Relaxed point defects in ZnSiAs2 (P-4m2)

Each is one defect in a periodic cell, named by the atoms that it adds and removes. Nearby atoms may have rearranged, and its site needn't be the most stable one. Unless it was free, the lattice is the bulk crystal's, which may come from another functional.

One Si vacancy (As32Si15Zn16), relaxed in r2SCAN:
63
Lattice="0 0 11.3373 -7.777 -7.777 -5.6687 7.777 -7.777 5.6687" pbc="T T T"
Si -5.813 -9.69 -2.815
As -2.031 -11.69 -1.436
As -5.798 -7.752 -1.416
Zn -3.866 -7.778 0.021
Zn 0.01 -7.837 0.038
Zn -3.866 -3.885 0.021
Zn 0.01 -3.826 0.038
As -0.009 -5.832 1.43
As -0.006 -9.815 1.482
As -3.899 -9.716 1.462
As -3.881 -5.832 1.452
As -0.006 -1.849 1.482
Si -1.795 -13.608 2.505
As 1.862 -13.609 2.641
Si 1.934 -5.832 2.835
Si -1.963 -9.769 2.88
Si 1.964 -9.75 2.853
Si -1.943 -5.832 2.852
As -1.951 -11.762 4.153
As -1.938 -7.791 4.233
As 1.915 -7.791 4.222
As 5.747 -7.751 4.233
As -1.938 -3.872 4.233
As 1.914 -3.873 4.222
As 1.979 -11.688 4.253
As -5.812 -7.735 4.263
Zn -3.857 -11.676 5.632
Zn -0.035 -11.677 5.613
Zn -3.853 -7.77 5.702
Zn -0.009 -7.784 5.695
Zn 3.812 -7.757 5.713
Zn -3.853 -3.893 5.701
Zn -0.009 -3.88 5.695
Zn 3.812 -3.907 5.713
As -0.008 -13.609 7.096
As -0.001 -9.753 7.109
As -3.884 -9.737 7.103
As 3.878 -9.725 7.13
As -3.757 -5.832 7.131
As 0.008 -5.832 7.126
As 3.815 -5.832 7.138
As -0.001 -1.911 7.109
Si 1.935 -13.609 8.492
Si -1.946 -9.724 8.507
Si 1.932 -9.728 8.526
Si 5.814 -9.672 8.548
Si -1.881 -5.832 8.543
Si 1.923 -5.832 8.518
Si 1.932 -1.936 8.526
As 5.826 -7.678 9.822
As 1.965 -11.706 9.932
As -1.923 -7.792 9.921
As 1.935 -7.786 9.918
As -1.923 -3.872 9.921
As 1.935 -3.878 9.918
Zn -0.056 -11.591 11.223
Zn -0.055 -0.073 11.222
Zn 3.92 -7.765 11.301
Zn 7.742 -7.763 11.282
As 3.893 -9.704 12.771
As 3.871 -5.832 12.761
Si 5.814 -5.832 14.146
Si 5.831 -9.717 14.176
